Relaxed point defects in Ag2MgGeS4 (I-4)

Each is one defect in a periodic cell, named by the atoms that it adds and removes. Nearby atoms may have rearranged, and its site needn't be the most stable one. Unless it was free, the lattice is the bulk crystal's, which may come from another functional.

One interstitial H atom (Ag12Ge6HMg6S24, charge +1), loosely relaxed in r2SCAN:
49
Lattice="2.8768 -8.6304 -5.4059 2.8768 8.6304 -5.4059 8.6304 -2.8768 5.4059" pbc="T T T"
Ag 5.743 -2.884 -8.095
S 4.206 1.289 -6.856
S 4.214 -4.481 -6.803
S 7.309 -1.26 -6.844
Mg 5.693 -0.067 -5.512
Ag 2.896 -8.596 -5.386
Mg 5.744 -5.734 -5.382
Ag 2.887 -2.857 -5.382
Ag 8.588 -2.883 -5.406
S 6.882 1.756 -4.169
S 10.322 -1.619 -4.07
S 4.446 4.228 -4.058
S 4.499 -7.27 -3.965
S 7.027 -4.21 -3.96
S 12.797 -4.224 -3.997
S 4.518 -1.512 -3.974
H 7.569 1.008 -3.249
Ge 5.752 -8.614 -2.71
Ag 2.91 -5.694 -2.687
Ge 11.548 -2.908 -2.721
Ge 5.791 -2.84 -2.717
Ag 2.868 0.014 -2.701
Ag 8.645 -5.747 -2.64
Ge 5.636 3.019 -2.648
Ag 9.122 -0.347 -2.292
S 7.085 4.182 -1.459
S 10.202 -9.866 -1.415
S 7.1 -7.404 -1.405
S 4.444 -4.061 -1.418
S 10.196 -4.105 -1.409
S 1.324 -1.589 -1.418
S 7.109 -1.557 -1.414
S 4.418 1.648 -1.421
S 10.126 1.727 -1.426
Ag 5.931 -5.631 -0.131
Ag 11.406 0 -0.088
Mg 8.676 -8.617 -0.002
Mg 8.645 -2.854 0.009
Mg 2.871 -2.829 -0.015
Ag 5.759 0.036 0.029
Mg 8.574 2.922 0.033
S 9.88 -7.062 1.435
S 7.378 -4.362 1.437
S 4.12 -1.299 1.398
S 9.893 -1.31 1.429
S 7.377 1.352 1.44
Ge 8.643 -5.706 2.687
Ag 5.757 -2.784 2.695
Ge 8.644 0.025 2.713

One interstitial H atom (Ag12Ge6HMg6S24, charge -1), loosely relaxed in r2SCAN:
49
Lattice="2.8768 -8.6304 -5.4059 2.8768 8.6304 -5.4059 8.6304 -2.8768 5.4059" pbc="T T T"
Ge 8.614 -0.039 -8.129
Ag 5.721 -2.914 -7.986
S 4.279 1.205 -6.93
S 7.298 -1.284 -6.819
S 4.179 -4.434 -6.661
Ag 8.7 -2.932 -5.458
Mg 5.74 -5.765 -5.407
Mg 5.745 -0.027 -5.427
Ag 2.958 2.706 -5.439
Ag 8.588 2.875 -5.418
Mg 5.706 5.717 -5.405
S 4.501 -7.391 -4.069
S 6.987 -4.185 -4.011
S 12.771 -4.241 -4.028
S 10.29 -1.543 -4.048
S 6.989 1.509 -3.994
S 4.475 4.166 -3.983
S 4.492 -1.504 -3.947
Ag 2.934 -5.774 -2.835
Ge 11.519 -2.902 -2.771
Ag 8.51 -5.728 -2.664
Ge 5.741 -2.874 -2.711
Ag 8.642 -0.039 -2.72
Ge 11.475 2.819 -2.716
Ge 5.762 2.866 -2.708
Ag 2.812 -0.049 -2.614
S 10.306 -9.673 -1.61
S 4.391 -4.134 -1.45
S 10.158 -4.115 -1.472
S 7.161 4.089 -1.464
S 7.03 -7.423 -1.398
S 1.253 -1.675 -1.381
S 7.082 -1.646 -1.417
S 10.192 1.541 -1.425
S 4.409 1.634 -1.425
Mg 8.718 -8.693 -0.132
Mg 8.621 -2.915 0.004
Ag 5.649 -0.102 -0.022
Mg 8.62 2.747 0.048
Ag 11.434 -5.644 0.07
S 9.86 -7.109 1.388
S 7.358 -4.466 1.408
S 9.925 -1.445 1.379
H 9.858 1.307 1.416
S 7.118 1.388 1.368
S 4.099 -1.427 1.456
Ge 8.933 0.393 2.318
Ag 5.914 -2.803 2.856
Ag 8.417 -2.77 5.241

One interstitial H atom (Ag12Ge6HMg6S24, charge -3), loosely relaxed in r2SCAN:
49
Lattice="2.8768 -8.6304 -5.4059 2.8768 8.6304 -5.4059 8.6304 -2.8768 5.4059" pbc="T T T"
Ge 8.608 -0.003 -8.128
Ag 5.718 -2.833 -7.838
S 4.232 1.285 -7.048
S 7.293 -1.183 -6.77
S 4.172 -4.451 -6.635
Ag 8.667 -2.978 -5.511
Ag 14.11 -2.804 -5.545
Mg 5.67 0.116 -5.468
Mg 5.808 -5.792 -5.449
Ag 3 2.712 -5.435
Ag 8.626 2.93 -5.343
Mg 5.618 5.601 -5.303
S 7.023 -4.241 -4.151
S 4.509 -7.395 -4.114
S 10.274 -1.557 -4.129
S 4.409 -1.348 -4.141
S 12.748 -4.268 -3.99
S 7.017 1.478 -3.95
S 4.391 4.137 -3.796
Ag 2.93 -5.756 -2.915
Ge 11.462 -2.895 -2.788
Ag 8.423 -5.681 -2.718
Ag 8.796 -0.012 -2.686
Ge 5.789 2.808 -2.664
Ge 5.692 -2.84 -2.592
Ag 2.938 -0.133 -2.553
S 10.298 -9.681 -1.577
S 10.084 -4.084 -1.507
S 7.225 4.073 -1.498
S 7.035 -7.397 -1.394
S 4.509 1.548 -1.351
S 10.272 1.603 -1.414
S 1.298 -1.649 -1.331
S 7.359 -1.441 -1.276
S 4.11 -4.382 -1.238
Mg 8.708 -8.686 -0.144
Ag 11.421 -5.599 0.027
Mg 8.626 2.737 0.043
Mg 8.741 -2.771 0.072
Ag 5.727 -0.215 0.096
S 9.849 -7.071 1.335
S 7.447 -4.403 1.401
S 7.163 1.418 1.449
H 9.924 1.377 1.376
S 4.045 -1.447 1.476
S 10.06 -1.404 1.54
Ge 9.024 0.464 2.29
Ge 8.665 -5.754 2.69
Ag 5.936 -2.784 2.858

One interstitial H atom (Ag12Ge6HMg6S24, charge -2, atomic moments summing to 0.7 μB), loosely relaxed in r2SCAN:
49
Lattice="2.8768 -8.6304 -5.4059 2.8768 8.6304 -5.4059 8.6304 -2.8768 5.4059" pbc="T T T"
Ge 8.609 -0.015 -8.113
Ag 5.732 -2.873 -7.893
S 4.273 1.254 -6.973
S 7.297 -1.231 -6.773
S 4.187 -4.438 -6.632
Ag 14.131 -2.792 -5.559
Ag 8.686 -2.954 -5.464
Mg 5.774 -5.784 -5.412
Mg 5.708 0.044 -5.423
Ag 2.979 2.73 -5.444
Ag 8.598 2.911 -5.375
Mg 5.681 5.675 -5.353
S 4.496 -7.388 -4.072
S 7.034 -4.239 -4.069
S 10.289 -1.539 -4.078
S 12.769 -4.253 -3.995
S 4.447 -1.419 -4.012
S 7.011 1.504 -3.96
S 4.442 4.163 -3.896
Ag 2.948 -5.737 -2.831
Ge 11.503 -2.887 -2.771
Ag 8.496 -5.715 -2.678
Ge 5.739 -2.86 -2.691
Ag 8.712 -0.038 -2.68
Ge 5.778 2.852 -2.678
Ag 2.875 -0.061 -2.573
S 10.312 -9.663 -1.584
S 10.126 -4.089 -1.481
S 7.199 4.093 -1.47
S 7.034 -7.4 -1.385
S 4.303 -4.194 -1.361
S 1.282 -1.653 -1.351
S 7.189 -1.567 -1.36
S 4.465 1.6 -1.381
S 10.231 1.578 -1.428
Mg 8.718 -8.679 -0.132
Ag 11.433 -5.6 0.047
Mg 8.671 -2.84 0.037
Ag 5.694 -0.163 0.051
Mg 8.633 2.753 0.052
S 9.868 -7.085 1.37
S 7.399 -4.428 1.411
S 9.996 -1.42 1.448
S 7.149 1.402 1.404
H 9.9 1.354 1.404
S 4.077 -1.43 1.487
Ge 8.991 0.436 2.31
Ge 8.64 -5.773 2.689
Ag 5.943 -2.79 2.884

One interstitial H atom (Ag12Ge6HMg6S24, atomic moments summing to 0.7 μB), loosely relaxed in r2SCAN:
49
Lattice="2.8768 -8.6304 -5.4059 2.8768 8.6304 -5.4059 8.6304 -2.8768 5.4059" pbc="T T T"
Ge 8.614 -0.1 -8.157
Ag 5.654 -2.969 -8.118
Ag 5.687 2.862 -8.073
S 7.323 -1.412 -6.914
S 4.177 -4.541 -6.761
S 4.194 1.203 -6.791
Mg 5.74 -0.207 -5.569
Mg 5.73 -5.81 -5.375
Ag 2.877 -2.863 -5.388
Mg 11.564 -0.083 -5.39
Mg 5.686 5.755 -5.425
Ag 2.908 8.603 -5.399
Ag 8.592 -2.906 -5.321
H 7.694 2.036 -4.706
S 12.791 -4.23 -3.966
S 10.304 -1.606 -3.993
S 4.478 -1.539 -3.959
S 7.062 1.077 -3.974
S 4.394 4.282 -4.046
S 4.473 -7.322 -3.926
S 6.967 -4.24 -3.949
Ge 5.727 -2.876 -2.697
Ge 11.52 -2.929 -2.694
Ge 5.754 2.949 -2.72
Ge 11.485 2.859 -2.721
Ag 8.595 -5.781 -2.64
Ag 8.781 -0.194 -2.592
Ag 2.874 0.07 -2.645
Ag 8.559 5.761 -2.643
S 1.322 -1.619 -1.482
S 10.195 -9.937 -1.436
S 7.125 -7.551 -1.441
S 4.389 -4.147 -1.415
S 10.153 -4.146 -1.407
S 7.049 -1.651 -1.371
S 4.401 1.645 -1.386
S 10.143 1.63 -1.439
S 7.115 4.189 -1.309
Ag 6.291 -5.478 -0.507
Mg 8.639 -2.868 0.022
Ag 11.487 0.005 -0.027
Ag 5.772 0.069 0.012
Mg 8.636 2.887 0.019
S 4.136 -1.359 1.345
S 9.865 -7.099 1.405
S 7.351 -4.398 1.433
S 9.883 -1.316 1.411
S 7.391 1.344 1.45
Ge 8.629 -0.013 2.713
